Relaxed structures: P63/mcm Sc5Si3(0001) on P63/mmc Ti2AlN(0001)

1 cell of Sc5Si3(0001) on 7 of Ti2AlN(0001), with [11-20] along [5-4-10]; the film is strained by −0.1% and −0.1% in the plane and +0.2% along its normal. The learned potential PET-MAD placed the film on the substrate, for up to three pairs of terminations. DFT then relaxed up to 6 Å on each side of the interface, with the rest of the substrate held and the rest of the film rigid, and the same atoms of each slab alone.

The interface (14 Al, 14 N, 20 Sc, 12 Si and 28 Ti atoms), relaxed in r2SCAN+rVV10:
88
Lattice="-1.4876 7.7296 0 -5.9502 -5.1531 0 0 0 38.4" pbc="T T F"
Al -5.949 -3.438 7.42
Al -4.462 -0.862 7.42
Al -1.486 -0.862 7.42
Al -5.949 1.715 7.42
Al -2.974 1.715 7.42
Al -4.462 4.291 7.42
Al -1.486 4.291 7.42
Ti -5.95 -1.719 9.648
Ti -2.975 -1.719 9.648
Ti -4.463 0.858 9.648
Ti -1.488 0.858 9.648
Ti -5.951 3.434 9.648
Ti -2.975 3.434 9.648
Ti -1.488 6.011 9.648
N -4.464 -2.576 10.819
N -5.951 0.001 10.819
N -2.976 0.001 10.819
N -0.001 0.001 10.819
N -4.464 2.577 10.819
N -1.489 2.577 10.819
N -2.976 5.154 10.819
Ti -5.951 -3.435 11.981
Ti -4.464 -0.859 11.981
Ti -1.489 -0.859 11.981
Ti -5.951 1.718 11.981
Ti -2.976 1.718 11.981
Ti -4.464 4.294 11.981
Ti -1.488 4.294 11.981
Al -5.95 -1.718 14.187
Al -2.975 -1.718 14.187
Al -4.463 0.859 14.187
Al -1.488 0.859 14.187
Al -5.95 3.435 14.187
Al -2.975 3.435 14.187
Al -1.488 6.012 14.187
Ti -4.471 -0.86 16.397
Ti -1.483 -0.864 16.396
Ti -2.972 1.724 16.397
Ti -1.488 4.294 16.405
Ti -5.926 -3.454 16.454
Ti -5.947 1.747 16.454
Ti -4.491 4.283 16.455
N -2.975 0 17.528
N -4.472 -2.588 17.625
N -5.958 0.007 17.56
N -7.423 2.575 17.626
N -4.468 2.591 17.626
N -1.478 2.58 17.56
N -2.977 5.143 17.56
Ti -5.957 -1.702 18.726
Ti -2.962 -1.685 18.691
Ti -4.441 0.833 18.691
Ti -1.521 0.855 18.691
Ti -2.958 3.435 18.726
Ti -1.496 5.999 18.726
Ti -5.95 3.436 19.049
Si -5.91 1.12 20.81
Si -0.541 1.982 20.81
Si -3.968 4.627 20.81
Sc -4.389 -1.198 21.227
Sc -1.233 -0.626 21.227
Sc -3.308 1.824 21.228
Sc -1.489 4.293 22.122
Sc -5.952 3.437 22.39
Si -5.33 -2.025 23.835
Si -3.555 3.05 23.835
Si -1.535 6.705 23.834
Sc -2.614 -1.899 23.914
Sc -4.804 0.635 23.912
Sc -1.514 1.265 23.912
Sc -5.953 3.434 25.296
Sc -1.49 4.295 25.257
Sc -4.432 -1.26 26.711
Sc -1.164 -0.629 26.713
Sc -3.34 1.886 26.709
Si -5.893 1.011 26.766
Si -0.644 2.02 26.763
Si -3.881 4.699 26.764
Sc -5.952 3.437 28.213
Sc -1.487 4.292 28.214
Sc -2.614 -1.892 29.479
Sc -4.799 0.632 29.477
Sc -1.521 1.262 29.48
Si -5.363 -2.065 29.748
Si -3.576 3.096 29.746
Si -1.484 6.695 29.746
Sc -5.955 3.437 31.087
Sc -1.499 4.292 31.087

The strained slab of P63/mcm Sc5Si3(0001) alone (20 Sc and 12 Si atoms), relaxed in r2SCAN+rVV10:
32
Lattice="-1.4876 7.7296 0 -5.9502 -5.1531 0 0 0 23.04" pbc="T T F"
Sc -4.519 -1.338 6.513
Sc -1.058 -0.672 6.512
Si -5.819 0.977 6.505
Sc -3.366 1.992 6.513
Si -0.71 1.96 6.502
Si -3.901 4.774 6.505
Sc -5.957 3.43 7.679
Sc -1.493 4.287 7.679
Si -5.336 -2.046 9.271
Sc -2.618 -1.888 9.265
Sc -4.792 0.621 9.265
Sc -1.532 1.249 9.264
Si -3.569 3.054 9.27
Si -1.524 6.704 9.269
Sc -5.955 3.427 10.717
Sc -1.493 4.289 10.717
Sc -4.435 -1.266 12.136
Sc -1.167 -0.635 12.137
Sc -3.344 1.88 12.134
Si -5.897 1.005 12.191
Si -0.648 2.014 12.188
Si -3.885 4.693 12.189
Sc -5.955 3.431 13.638
Sc -1.491 4.286 13.639
Sc -2.617 -1.898 14.904
Sc -4.802 0.626 14.902
Sc -1.524 1.256 14.905
Si -5.366 -2.071 15.173
Si -3.579 3.09 15.171
Si -1.488 6.689 15.171
Sc -5.958 3.431 16.512
Sc -1.503 4.286 16.512

The interface (14 Al, 14 N, 20 Sc, 12 Si and 28 Ti atoms), relaxed in r2SCAN+rVV10:
88
Lattice="-1.4876 7.7296 0 -5.9502 -5.1531 0 0 0 38.4" pbc="T T F"
Al -5.949 -3.438 7.231
Al -4.462 -0.862 7.231
Al -1.486 -0.862 7.231
Al -5.949 1.715 7.231
Al -2.974 1.715 7.231
Al -4.462 4.291 7.231
Al -1.486 4.291 7.231
Ti -5.95 -1.719 9.459
Ti -2.975 -1.719 9.459
Ti -4.463 0.858 9.459
Ti -1.488 0.858 9.459
Ti -5.951 3.434 9.459
Ti -2.975 3.434 9.459
Ti -1.488 6.011 9.459
N -4.464 -2.576 10.63
N -5.951 0.001 10.63
N -2.976 0.001 10.63
N -0.001 0.001 10.63
N -4.464 2.577 10.63
N -1.489 2.577 10.63
N -2.976 5.154 10.63
Ti -5.951 -3.435 11.792
Ti -4.464 -0.859 11.792
Ti -1.489 -0.859 11.792
Ti -5.951 1.718 11.792
Ti -2.976 1.718 11.792
Ti -4.464 4.294 11.792
Ti -1.488 4.294 11.792
Al -5.95 -1.718 13.998
Al -2.975 -1.718 13.998
Al -4.463 0.859 13.998
Al -1.488 0.859 13.998
Al -5.95 3.435 13.998
Al -2.975 3.435 13.998
Al -1.488 6.012 13.998
Ti -5.957 -3.416 16.232
Ti -5.95 1.718 16.182
Ti -2.955 1.715 16.231
Ti -1.499 4.279 16.232
Ti -4.445 -0.877 16.252
Ti -1.511 -0.864 16.252
Ti -4.455 4.318 16.253
N -5.943 -5.142 17.349
N -5.962 0 17.349
N -4.455 2.566 17.349
N -4.455 -2.545 17.433
N -2.951 -0.022 17.432
N -1.487 2.577 17.413
N -3.005 5.143 17.432
Ti -4.464 0.819 18.476
Ti -5.912 3.454 18.477
Ti -1.521 6.035 18.476
Ti -5.99 -1.676 18.592
Ti -1.429 0.874 18.589
Ti -2.99 3.38 18.59
Ti -2.974 -1.718 18.805
Sc -5.948 1.714 20.485
Si -1.147 -0.604 20.749
Si -4.849 -0.694 20.752
Si -4.41 3.871 20.752
Sc -5.663 -3.259 21.234
Sc -2.961 1.384 21.234
Sc -1.781 4.452 21.235
Sc -2.97 -1.717 22.544
Sc -5.943 1.725 22.811
Si -4.508 -3.553 24.095
Sc -5.989 -1.309 24.136
Si -3.793 0.536 24.093
Sc -1.11 0.698 24.14
Sc -3.299 3.199 24.14
Si -2.096 5.604 24.093
Sc -2.97 -1.716 25.556
Sc -5.944 1.719 25.557
Sc -5.611 -3.199 26.967
Si -5.118 -0.538 26.998
Si -0.876 -0.442 26.994
Sc -2.939 1.314 26.965
Si -4.403 3.567 26.997
Sc -1.852 4.475 26.966
Sc -2.967 -1.713 28.379
Sc -5.947 1.718 28.582
Sc -5.968 -1.262 29.701
Sc -1.08 0.655 29.696
Sc -3.352 3.192 29.692
Si -4.491 -3.497 29.884
Si -3.752 0.496 29.894
Si -2.152 5.588 29.896
Sc -2.976 -1.713 31.23

The strained slab of P63/mcm Sc5Si3(0001) alone (20 Sc and 12 Si atoms), relaxed in r2SCAN+rVV10:
32
Lattice="-1.4876 7.7296 0 -5.9502 -5.1531 0 0 0 25.6" pbc="T T F"
Sc -5.941 1.723 7.098
Si -5.156 -0.502 8.417
Si -0.819 -0.422 8.422
Si -4.407 3.513 8.419
Sc -5.53 -3.199 8.649
Sc -2.968 1.252 8.649
Sc -1.882 4.535 8.651
Sc -2.965 -1.713 9.774
Sc -5.938 1.72 9.954
Si -4.494 -3.565 11.341
Si -3.802 0.536 11.342
Si -2.085 5.617 11.342
Sc -5.974 -1.307 11.375
Sc -1.106 0.688 11.374
Sc -3.302 3.206 11.375
Sc -2.965 -1.716 12.807
Sc -5.939 1.72 12.807
Sc -5.605 -3.199 14.217
Si -5.113 -0.537 14.248
Si -0.871 -0.441 14.244
Sc -2.933 1.315 14.215
Si -4.398 3.567 14.247
Sc -1.847 4.476 14.216
Sc -2.961 -1.712 15.629
Sc -5.941 1.718 15.833
Sc -1.075 0.655 16.946
Sc -3.346 3.192 16.943
Sc -5.963 -1.262 16.952
Si -4.486 -3.496 17.134
Si -3.747 0.497 17.144
Si -2.146 5.589 17.147
Sc -2.971 -1.712 18.481

The interface (14 Al, 14 N, 20 Sc, 12 Si and 28 Ti atoms), relaxed in r2SCAN+rVV10:
88
Lattice="-1.4876 7.7296 0 -5.9502 -5.1531 0 0 0 38.4" pbc="T T F"
Al -5.949 -3.438 7.679
Al -4.462 -0.862 7.679
Al -1.486 -0.862 7.679
Al -5.949 1.715 7.679
Al -2.974 1.715 7.679
Al -4.462 4.291 7.679
Al -1.486 4.291 7.679
Ti -5.95 -1.719 9.906
Ti -2.975 -1.719 9.906
Ti -4.463 0.858 9.906
Ti -1.488 0.858 9.906
Ti -5.951 3.434 9.906
Ti -2.975 3.434 9.906
Ti -1.488 6.011 9.906
N -4.464 -2.576 11.078
N -5.951 0.001 11.078
N -2.976 0.001 11.078
N -0.001 0.001 11.078
N -4.464 2.577 11.078
N -1.489 2.577 11.078
N -2.976 5.154 11.078
Ti -5.951 -3.435 12.239
Ti -4.464 -0.859 12.239
Ti -1.489 -0.859 12.239
Ti -5.951 1.718 12.239
Ti -2.976 1.718 12.239
Ti -4.464 4.294 12.239
Ti -1.488 4.294 12.239
Al -5.95 -1.718 14.445
Al -2.975 -1.718 14.445
Al -4.463 0.859 14.445
Al -1.488 0.859 14.445
Al -5.95 3.435 14.445
Al -2.975 3.435 14.445
Al -1.488 6.012 14.445
Ti -4.444 4.274 16.641
Ti -5.99 -3.419 16.704
Ti -4.487 -0.833 16.664
Ti -1.469 -0.846 16.674
Ti -5.963 1.693 16.675
Ti -2.948 1.73 16.72
Ti -1.467 4.266 16.741
N -4.491 -2.546 17.766
N -2.961 0.034 17.84
N -0.017 -0.013 17.843
N -4.457 2.558 17.815
N -2.946 5.126 17.811
N -5.962 -0.006 17.897
N -1.487 2.574 17.974
Ti -2.964 -1.717 18.781
Ti -5.948 3.476 18.836
Ti -4.461 0.837 19.015
Ti -3.017 3.407 19.105
Ti -1.526 6.008 19.073
Ti -5.943 -1.705 19.169
Ti -1.451 0.838 19.157
Sc -3.153 -2.22 20.97
Sc -5.787 2.158 21.099
Si -1.034 -0.539 21.601
Si -5.134 -0.431 21.602
Sc -3.002 1.397 22.03
Sc -1.908 4.476 22.087
Sc -5.768 -3.153 22.243
Si -4.53 3.683 22.832
Sc -2.868 -1.463 23.66
Sc -6.035 1.514 23.685
Si -4.442 -3.574 24.96
Sc -5.964 -1.31 25.218
Si -3.832 0.573 25.18
Sc -1.09 0.741 25.223
Sc -3.234 3.213 25.195
Si -2.076 5.654 25.197
Sc -2.96 -1.684 26.612
Sc -5.937 1.754 26.613
Sc -5.597 -3.177 28.029
Si -5.09 -0.522 28.049
Sc -2.941 1.34 28.031
Sc -1.841 4.511 28.028
Si -0.891 -0.423 28.057
Si -4.393 3.621 28.056
Sc -2.962 -1.682 29.612
Sc -5.934 1.75 29.613
Si -4.613 -3.519 30.765
Sc -5.871 -1.197 30.8
Sc -1.084 0.587 30.81
Si -3.72 0.662 30.774
Sc -3.419 3.285 30.805
Si -2.036 5.532 30.766

The strained slab of P63/mcm Sc5Si3(0001) alone (20 Sc and 12 Si atoms), relaxed in r2SCAN+rVV10:
32
Lattice="-1.4876 7.7296 0 -5.9502 -5.1531 0 0 0 23.04" pbc="T T F"
Sc -3.007 -1.726 6.494
Sc -5.983 1.71 6.494
Si -5.122 -0.551 7.79
Si -0.933 -0.482 7.791
Si -4.454 3.585 7.791
Sc -5.585 -3.237 8.136
Sc -3.027 1.263 8.137
Sc -1.897 4.526 8.137
Sc -3.008 -1.726 9.363
Sc -5.982 1.71 9.363
Si -4.545 -3.598 10.837
Si -3.86 0.541 10.838
Si -2.105 5.609 10.837
Sc -6.018 -1.327 10.887
Sc -1.157 0.683 10.887
Sc -3.335 3.197 10.888
Sc -3.006 -1.726 12.313
Sc -5.983 1.712 12.313
Sc -5.643 -3.219 13.729
Si -5.136 -0.564 13.749
Sc -2.987 1.298 13.731
Sc -1.887 4.469 13.729
Si -0.937 -0.465 13.757
Si -4.439 3.579 13.757
Sc -3.008 -1.724 15.312
Sc -5.98 1.708 15.313
Si -4.659 -3.561 16.465
Sc -5.917 -1.239 16.5
Sc -1.13 0.545 16.51
Si -3.766 0.62 16.474
Sc -3.465 3.243 16.505
Si -2.082 5.49 16.466
